Relaxed structures: Fm-3m CdF2(111) on P63mc ZnO(0001)A

3 cells of CdF2(111) on 4 of ZnO(0001)A, with [11-2] along [11-20]; the film is strained by −1.9% and −1.9% in the plane and +2.7% along its normal. The learned potential PET-MAD placed the film on the substrate, for up to three pairs of terminations. DFT then relaxed up to 6 Å on each side of the interface, with the rest of the substrate held and the rest of the film rigid, and the same atoms of each slab alone.

The interface (18 Cd, 36 F, 36 O and 36 Zn atoms), relaxed in r2SCAN+rVV10:
126
Lattice="6.4641 0 0 -3.232 5.5981 0 0 0 56" pbc="T T F"
O 1.612 0.902 7.312
O -0.032 3.749 7.318
O 3.259 3.75 7.315
Zn -1.618 4.667 7.821
Zn 0.236 2.005 7.894
Zn 2.99 2.005 7.89
Zn 1.613 4.393 7.884
O -0.012 1.861 9.833
O 3.242 1.861 9.829
O 1.615 4.678 9.826
O -1.617 4.666 9.87
Zn 1.615 0.912 10.469
Zn 4.846 0.931 10.472
Zn -0.019 3.743 10.468
Zn 3.249 3.742 10.467
O 1.616 0.933 12.439
O 4.848 0.933 12.439
O 0 3.732 12.439
O 3.232 3.732 12.439
Zn 0 1.866 13.064
Zn 3.232 1.866 13.064
Zn -1.616 4.665 13.064
Zn 1.616 4.665 13.064
O 0 1.866 15.04
O 3.232 1.866 15.04
O -1.616 4.665 15.04
O 1.616 4.665 15.04
Zn 1.616 0.933 15.665
Zn 4.848 0.933 15.665
Zn 0 3.732 15.665
Zn 3.232 3.732 15.665
O 1.616 0.933 17.641
O 4.848 0.933 17.641
O 0 3.732 17.641
O 3.232 3.732 17.641
Zn 0 1.866 18.266
Zn 3.232 1.866 18.266
Zn -1.616 4.665 18.266
Zn 1.616 4.665 18.266
O 0 1.866 20.242
O 3.232 1.866 20.242
O -1.616 4.665 20.242
O 1.616 4.665 20.242
Zn 1.616 0.933 20.867
Zn 4.848 0.933 20.867
Zn 0 3.732 20.867
Zn 3.232 3.732 20.867
O 1.616 0.933 22.843
O 4.848 0.933 22.843
O 0 3.732 22.843
O 3.232 3.732 22.843
Zn 0 1.866 23.468
Zn 3.232 1.866 23.468
Zn -1.616 4.665 23.468
Zn 1.616 4.665 23.468
O 0.001 1.864 25.423
O 3.215 1.859 25.434
O -1.601 4.65 25.434
O 1.622 4.682 25.434
Zn 3.233 3.73 26.048
Zn 1.597 0.92 26.076
Zn 4.85 0.954 26.078
Zn 0.022 3.718 26.076
O 1.568 0.883 28.036
O 4.836 0.996 28.038
O 0.068 3.707 28.036
O 3.234 3.728 28.017
Zn 3.175 1.858 28.595
Zn -1.58 4.612 28.592
Zn 1.644 4.715 28.595
Zn 0.003 1.862 28.831
F 2.811 1.878 30.511
F -1.417 4.269 30.503
F 1.862 5.013 30.509
O 0.008 1.856 30.72
Cd 0.978 0.168 31.857
Cd 4.533 1.856 31.86
Cd 0.987 3.53 31.86
F 3.243 3.718 32.547
F 0.01 5.582 32.516
F 0.016 1.846 33.122
F 4.224 1.844 34.244
F 1.137 3.802 34.243
F -2.089 5.501 34.244
Cd 3.247 3.716 35.05
Cd 0.013 5.58 35.055
Cd 0.014 1.848 35.25
F 2.17 1.851 35.929
F -1.065 3.711 35.931
F 2.17 5.581 35.93
F 0.014 1.848 37.494
F 3.246 3.714 37.494
F 0.014 5.58 37.494
Cd 2.169 1.848 38.305
Cd -1.064 3.714 38.305
Cd 2.169 5.58 38.305
F 4.323 1.847 39.115
F 1.091 3.713 39.115
F -2.141 5.579 39.115
F 2.169 1.848 40.684
F -1.063 3.714 40.684
F 2.169 5.58 40.684
Cd 4.323 1.848 41.495
Cd 1.091 3.714 41.495
Cd -2.141 5.58 41.495
F 0.013 1.847 42.305
F 3.245 3.713 42.305
F 0.013 5.579 42.305
F 4.324 1.846 43.857
F 1.092 3.712 43.857
F -2.14 5.579 43.857
Cd 0.015 1.847 44.673
Cd 3.247 3.713 44.673
Cd 0.015 5.579 44.673
F 2.172 1.848 45.466
F -1.06 3.714 45.466
F 2.172 5.58 45.466
F 0.015 1.85 47.02
F 3.247 3.716 47.02
F 0.015 5.582 47.02
Cd 2.17 1.849 47.85
Cd -1.062 3.715 47.85
Cd 2.17 5.581 47.85
F 4.322 1.848 48.674
F 1.09 3.715 48.674
F -2.142 5.58 48.674

The strained slab of Fm-3m CdF2(111) alone (18 Cd and 36 F atoms), relaxed in r2SCAN+rVV10:
54
Lattice="6.4641 0 0 -3.232 5.5981 0 0 0 30.72" pbc="T T F"
F 2.173 1.844 6.595
F -1.059 3.711 6.595
F 2.173 5.576 6.595
Cd 4.328 1.844 7.418
Cd 1.096 3.71 7.418
Cd -2.136 5.576 7.418
F 0.019 1.844 8.226
F 3.251 3.71 8.226
F 0.018 5.576 8.226
F 4.327 1.844 9.782
F 1.095 3.71 9.782
F -2.137 5.576 9.782
Cd 0.018 1.844 10.592
Cd 3.25 3.71 10.592
Cd 0.018 5.576 10.592
F 2.172 1.844 11.399
F -1.06 3.71 11.399
F 2.172 5.576 11.399
F 0.017 1.843 12.953
F 3.249 3.709 12.953
F 0.017 5.575 12.953
Cd 2.172 1.843 13.764
Cd -1.061 3.709 13.764
Cd 2.171 5.575 13.764
F 4.326 1.843 14.574
F 1.094 3.709 14.574
F -2.138 5.575 14.574
F 2.172 1.843 16.143
F -1.06 3.709 16.143
F 2.172 5.575 16.143
Cd 4.326 1.843 16.954
Cd 1.094 3.709 16.954
Cd -2.138 5.575 16.954
F 0.016 1.843 17.764
F 3.248 3.709 17.764
F 0.016 5.575 17.764
F 4.327 1.842 19.316
F 1.095 3.708 19.316
F -2.137 5.574 19.316
Cd 0.018 1.843 20.132
Cd 3.25 3.709 20.132
Cd 0.018 5.575 20.132
F 2.174 1.843 20.925
F -1.058 3.709 20.925
F 2.174 5.575 20.925
F 0.018 1.845 22.478
F 3.25 3.711 22.478
F 0.018 5.577 22.478
Cd 2.173 1.844 23.309
Cd -1.059 3.71 23.309
Cd 2.173 5.576 23.309
F 4.325 1.844 24.133
F 1.093 3.71 24.133
F -2.139 5.576 24.133
